Relaxed structures from a DFT study of CH3CHCHCH2 adsorbed on Ir(211)

They can include metastable forms and reference structures, such as a clean host or a free molecule. Learned potentials proposed many of the starting structures, and made any amorphous part.

A slab (C4H7Ir72), relaxed in rev-vdW-DF2 with the first 36 atoms held:
83
Lattice="10.5678 0 0 -2.1136 10.3543 0 0 0 25" pbc="T T F"
Ir 9.511 0.863 6
Ir 7.397 2.589 6
Ir 5.284 4.314 6
Ir 3.17 6.04 6
Ir 1.057 7.766 6
Ir -1.057 9.492 6
Ir 3.523 0 6.788
Ir 1.409 1.726 6.788
Ir -0.705 3.451 6.788
Ir 7.75 5.177 6.788
Ir 5.636 6.903 6.788
Ir 3.523 8.629 6.788
Ir 5.988 0.863 7.575
Ir 3.875 2.589 7.575
Ir 1.761 4.314 7.575
Ir -0.352 6.04 7.575
Ir 8.102 7.766 7.575
Ir 5.988 9.492 7.575
Ir 0 0 8.363
Ir 8.454 1.726 8.363
Ir 6.341 3.451 8.363
Ir 4.227 5.177 8.363
Ir 2.114 6.903 8.363
Ir 0 8.629 8.363
Ir 2.466 0.863 9.151
Ir 0.352 2.589 9.151
Ir 8.806 4.314 9.151
Ir 6.693 6.04 9.151
Ir 4.579 7.766 9.151
Ir 2.466 9.492 9.151
Ir 7.045 0 9.938
Ir 4.932 1.726 9.938
Ir 2.818 3.451 9.938
Ir 0.705 5.177 9.938
Ir -1.409 6.903 9.938
Ir 7.045 8.629 9.938
Ir 9.496 0.844 10.715
Ir 7.383 2.571 10.721
Ir 5.268 4.296 10.716
Ir 3.158 6.016 10.717
Ir 1.04 7.745 10.719
Ir -1.078 9.474 10.717
Ir 1.39 1.705 11.454
Ir 9.843 3.427 11.456
Ir 7.731 5.152 11.456
Ir 5.62 6.88 11.454
Ir 3.502 8.601 11.456
Ir 1.386 10.329 11.457
Ir 5.994 0.87 12.253
Ir 3.879 2.597 12.255
Ir 1.75 4.339 12.283
Ir -0.343 6.049 12.273
Ir 8.13 7.756 12.284
Ir 5.998 9.495 12.258
Ir 0.003 0.008 13.145
Ir 8.454 1.722 13.147
Ir 6.337 3.451 13.149
Ir 4.234 5.181 13.148
Ir 2.119 6.907 13.125
Ir 0.002 8.633 13.124
Ir 2.457 0.846 13.775
Ir 0.343 2.565 13.778
Ir 8.787 4.291 13.768
Ir 6.674 6.024 13.776
Ir 4.565 7.754 13.775
Ir 2.46 9.486 13.776
Ir 4.87 1.654 14.501
Ir 2.778 3.361 14.496
Ir 0.669 5.087 14.549
Ir 6.967 8.578 14.495
Ir 4.871 10.281 14.501
Ir 9.081 6.864 14.562
H -0.11 8.315 16.317
H 1.782 6.703 16.396
C 1.085 5.858 16.459
C -0.866 7.531 16.471
C -0.325 6.19 16.581
H -0.974 5.436 17.036
H 8.063 8.841 17.008
H 1.44 5.047 17.104
C 8.574 7.938 17.391
H 7.827 7.139 17.501
H -1.602 8.185 18.395

A slab (C4H7Ir72), relaxed in rev-vdW-DF2 with the first 36 atoms held:
83
Lattice="10.5678 0 0 -2.1136 10.3543 0 0 0 25" pbc="T T F"
Ir 9.511 0.863 6
Ir 7.397 2.589 6
Ir 5.284 4.314 6
Ir 3.17 6.04 6
Ir 1.057 7.766 6
Ir -1.057 9.492 6
Ir 3.523 0 6.788
Ir 1.409 1.726 6.788
Ir -0.705 3.451 6.788
Ir 7.75 5.177 6.788
Ir 5.636 6.903 6.788
Ir 3.523 8.629 6.788
Ir 5.988 0.863 7.575
Ir 3.875 2.589 7.575
Ir 1.761 4.314 7.575
Ir -0.352 6.04 7.575
Ir 8.102 7.766 7.575
Ir 5.988 9.492 7.575
Ir 0 0 8.363
Ir 8.454 1.726 8.363
Ir 6.341 3.451 8.363
Ir 4.227 5.177 8.363
Ir 2.114 6.903 8.363
Ir 0 8.629 8.363
Ir 2.466 0.863 9.151
Ir 0.352 2.589 9.151
Ir 8.806 4.314 9.151
Ir 6.693 6.04 9.151
Ir 4.579 7.766 9.151
Ir 2.466 9.492 9.151
Ir 7.045 0 9.938
Ir 4.932 1.726 9.938
Ir 2.818 3.451 9.938
Ir 0.705 5.177 9.938
Ir -1.409 6.903 9.938
Ir 7.045 8.629 9.938
Ir 9.495 0.845 10.716
Ir 7.384 2.564 10.717
Ir 5.266 4.294 10.719
Ir 3.149 6.022 10.718
Ir 1.042 7.746 10.716
Ir -1.071 9.474 10.721
Ir 1.391 1.701 11.456
Ir 9.846 3.429 11.453
Ir 7.729 5.149 11.456
Ir 5.613 6.878 11.456
Ir 3.504 8.608 11.454
Ir 1.39 10.331 11.456
Ir 5.975 0.889 12.288
Ir 3.884 2.599 12.283
Ir 1.789 4.308 12.285
Ir -0.344 6.045 12.255
Ir 8.108 7.773 12.252
Ir 5.991 9.501 12.256
Ir 10.564 -0.001 13.149
Ir 8.459 1.731 13.149
Ir 6.346 3.454 13.119
Ir 4.231 5.181 13.131
Ir 2.117 6.911 13.148
Ir 0 8.625 13.149
Ir 2.445 0.838 13.764
Ir 0.329 2.574 13.775
Ir 8.794 4.303 13.772
Ir 6.688 6.037 13.774
Ir 4.571 7.748 13.775
Ir 2.456 9.468 13.777
Ir 0.623 5.121 14.496
Ir 9.1 6.828 14.5
Ir 6.984 8.558 14.501
Ir 4.893 10.262 14.496
Ir 4.899 1.633 14.565
Ir 2.732 3.401 14.555
H 6.135 4.202 16.201
H 7.321 2.932 16.546
C 3.293 3.884 16.53
H 3.984 4.734 16.55
C 5.28 2.23 16.576
C 3.862 2.552 16.596
C 6.319 3.302 16.805
H 3.191 1.753 16.922
H 5.5 1.292 17.104
H 2.39 4.043 17.127
H 6.324 3.596 17.87

A slab (C4H7Ir72), relaxed in rev-vdW-DF2 with the first 36 atoms held:
83
Lattice="10.5678 0 0 -2.1136 10.3543 0 0 0 25" pbc="T T F"
Ir 9.511 0.863 6
Ir 7.397 2.589 6
Ir 5.284 4.314 6
Ir 3.17 6.04 6
Ir 1.057 7.766 6
Ir -1.057 9.492 6
Ir 3.523 0 6.788
Ir 1.409 1.726 6.788
Ir -0.705 3.451 6.788
Ir 7.75 5.177 6.788
Ir 5.636 6.903 6.788
Ir 3.523 8.629 6.788
Ir 5.988 0.863 7.575
Ir 3.875 2.589 7.575
Ir 1.761 4.314 7.575
Ir -0.352 6.04 7.575
Ir 8.102 7.766 7.575
Ir 5.988 9.492 7.575
Ir 0 0 8.363
Ir 8.454 1.726 8.363
Ir 6.341 3.451 8.363
Ir 4.227 5.177 8.363
Ir 2.114 6.903 8.363
Ir 0 8.629 8.363
Ir 2.466 0.863 9.151
Ir 0.352 2.589 9.151
Ir 8.806 4.314 9.151
Ir 6.693 6.04 9.151
Ir 4.579 7.766 9.151
Ir 2.466 9.492 9.151
Ir 7.045 0 9.938
Ir 4.932 1.726 9.938
Ir 2.818 3.451 9.938
Ir 0.705 5.177 9.938
Ir -1.409 6.903 9.938
Ir 7.045 8.629 9.938
Ir 9.496 0.845 10.719
Ir 7.385 2.563 10.72
Ir 5.268 4.292 10.719
Ir 3.15 6.024 10.714
Ir 1.042 7.748 10.716
Ir -1.071 9.474 10.72
Ir 1.394 1.703 11.457
Ir 9.847 3.427 11.456
Ir 7.73 5.15 11.457
Ir 5.612 6.874 11.457
Ir 3.503 8.61 11.457
Ir 1.391 10.331 11.458
Ir 5.972 0.884 12.285
Ir 3.887 2.599 12.276
Ir 1.781 4.32 12.269
Ir -0.343 6.043 12.257
Ir 8.109 7.775 12.253
Ir 5.99 9.505 12.262
Ir 0.006 0.003 13.149
Ir 6.346 3.457 13.129
Ir 4.226 5.176 13.127
Ir 2.117 6.904 13.144
Ir 8.459 1.731 13.151
Ir 0.001 8.63 13.151
Ir 2.461 0.843 13.778
Ir 0.344 2.577 13.776
Ir 8.789 4.303 13.775
Ir 6.687 6.032 13.776
Ir 4.572 7.744 13.775
Ir 2.454 9.464 13.775
Ir 0.622 5.118 14.499
Ir 9.1 6.828 14.501
Ir 6.986 8.554 14.501
Ir 4.892 10.254 14.496
Ir 4.923 1.659 14.573
Ir 2.734 3.383 14.553
H 5.379 3.868 16.232
C 4.597 3.118 16.394
H 3.785 5.758 16.503
C 3.247 3.651 16.578
C 5.018 1.78 16.696
H 6.051 1.652 17.033
H 2.113 5.449 17.027
H 2.576 2.953 17.107
C 3.148 5.076 17.088
H 4.299 1.101 17.167
H 3.466 5.126 18.145

A slab (C4H7Ir72), relaxed in rev-vdW-DF2 with the first 36 atoms held:
83
Lattice="10.5678 0 0 -2.1136 10.3543 0 0 0 25" pbc="T T F"
Ir 9.511 0.863 6
Ir 7.397 2.589 6
Ir 5.284 4.314 6
Ir 3.17 6.04 6
Ir 1.057 7.766 6
Ir -1.057 9.492 6
Ir 3.523 0 6.788
Ir 1.409 1.726 6.788
Ir -0.705 3.451 6.788
Ir 7.75 5.177 6.788
Ir 5.636 6.903 6.788
Ir 3.523 8.629 6.788
Ir 5.988 0.863 7.575
Ir 3.875 2.589 7.575
Ir 1.761 4.314 7.575
Ir -0.352 6.04 7.575
Ir 8.102 7.766 7.575
Ir 5.988 9.492 7.575
Ir 0 0 8.363
Ir 8.454 1.726 8.363
Ir 6.341 3.451 8.363
Ir 4.227 5.177 8.363
Ir 2.114 6.903 8.363
Ir 0 8.629 8.363
Ir 2.466 0.863 9.151
Ir 0.352 2.589 9.151
Ir 8.806 4.314 9.151
Ir 6.693 6.04 9.151
Ir 4.579 7.766 9.151
Ir 2.466 9.492 9.151
Ir 7.045 0 9.938
Ir 4.932 1.726 9.938
Ir 2.818 3.451 9.938
Ir 0.705 5.177 9.938
Ir -1.409 6.903 9.938
Ir 7.045 8.629 9.938
Ir 9.492 0.846 10.715
Ir 7.383 2.57 10.717
Ir 5.27 4.297 10.72
Ir 3.154 6.022 10.719
Ir 1.044 7.741 10.721
Ir -1.073 9.469 10.72
Ir 1.386 1.697 11.456
Ir 9.845 3.432 11.456
Ir 7.733 5.152 11.458
Ir 5.619 6.881 11.456
Ir 3.506 8.603 11.456
Ir 1.39 10.328 11.456
Ir 5.996 0.865 12.256
Ir 3.882 2.598 12.253
Ir 1.762 4.328 12.262
Ir -0.371 6.062 12.287
Ir 8.112 7.774 12.275
Ir 6.005 9.499 12.265
Ir 8.457 1.724 13.147
Ir 4.232 5.179 13.148
Ir 0.005 8.636 13.131
Ir 8.453 10.353 13.13
Ir 6.342 3.451 13.152
Ir 2.117 6.908 13.151
Ir 2.46 0.855 13.775
Ir 0.345 2.566 13.775
Ir 8.796 4.28 13.774
Ir 6.686 6.018 13.773
Ir 4.571 7.756 13.779
Ir 2.45 9.48 13.776
Ir 4.874 1.651 14.501
Ir 2.759 3.377 14.501
Ir 0.665 5.077 14.495
Ir 6.968 8.547 14.544
Ir 4.853 10.294 14.498
Ir 9.145 6.842 14.577
H -0.758 8.794 16.335
C -1.637 8.148 16.437
C 7.638 8.835 16.515
C 9.164 6.767 16.744
H 7.717 9.912 16.706
H 7.119 6.045 16.952
H -0.374 6.54 17.046
H 8.371 4.818 17.219
H 6.887 8.358 17.161
C 8.121 5.877 17.372
H 8.076 6.061 18.46

A slab (C4H7Ir72), relaxed in rev-vdW-DF2 with the first 36 atoms held:
83
Lattice="10.5678 0 0 -2.1136 10.3543 0 0 0 25" pbc="T T F"
Ir 9.511 0.863 6
Ir 7.397 2.589 6
Ir 5.284 4.314 6
Ir 3.17 6.04 6
Ir 1.057 7.766 6
Ir -1.057 9.492 6
Ir 3.523 0 6.788
Ir 1.409 1.726 6.788
Ir -0.705 3.451 6.788
Ir 7.75 5.177 6.788
Ir 5.636 6.903 6.788
Ir 3.523 8.629 6.788
Ir 5.988 0.863 7.575
Ir 3.875 2.589 7.575
Ir 1.761 4.314 7.575
Ir -0.352 6.04 7.575
Ir 8.102 7.766 7.575
Ir 5.988 9.492 7.575
Ir 0 0 8.363
Ir 8.454 1.726 8.363
Ir 6.341 3.451 8.363
Ir 4.227 5.177 8.363
Ir 2.114 6.903 8.363
Ir 0 8.629 8.363
Ir 2.466 0.863 9.151
Ir 0.352 2.589 9.151
Ir 8.806 4.314 9.151
Ir 6.693 6.04 9.151
Ir 4.579 7.766 9.151
Ir 2.466 9.492 9.151
Ir 7.045 0 9.938
Ir 4.932 1.726 9.938
Ir 2.818 3.451 9.938
Ir 0.705 5.177 9.938
Ir -1.409 6.903 9.938
Ir 7.045 8.629 9.938
Ir 9.493 0.846 10.715
Ir 7.383 2.57 10.717
Ir 5.27 4.296 10.72
Ir 3.155 6.02 10.719
Ir 1.045 7.741 10.721
Ir -1.072 9.47 10.718
Ir 1.386 1.698 11.455
Ir 9.844 3.432 11.457
Ir 7.734 5.152 11.457
Ir 5.619 6.88 11.457
Ir 3.507 8.603 11.457
Ir 1.391 10.328 11.456
Ir 5.997 0.865 12.255
Ir 3.881 2.599 12.253
Ir 1.757 4.331 12.271
Ir -0.37 6.061 12.287
Ir 8.109 7.776 12.264
Ir 6.007 9.499 12.266
Ir 8.457 1.722 13.148
Ir 4.234 5.18 13.148
Ir 2.121 6.91 13.146
Ir 0.005 8.634 13.128
Ir 8.453 10.352 13.132
Ir 6.343 3.451 13.152
Ir 2.461 0.851 13.774
Ir 0.345 2.564 13.774
Ir 8.793 4.277 13.773
Ir 6.689 6.016 13.773
Ir 4.575 7.757 13.781
Ir 2.451 9.479 13.776
Ir 4.874 1.65 14.5
Ir 2.766 3.369 14.502
Ir 0.676 5.081 14.502
Ir 6.976 8.539 14.547
Ir 4.855 10.293 14.499
Ir 9.147 6.85 14.574
C -1.563 8.132 16.432
H -0.698 8.801 16.353
C 7.687 8.776 16.511
C -1.305 6.753 16.719
H 7.725 9.849 16.74
H 0.308 5.295 16.881
H 0.842 7.011 16.917
H 8.415 6.155 17.077
H 6.957 8.246 17.143
C 0.046 6.322 17.234
H 0.054 6.266 18.338
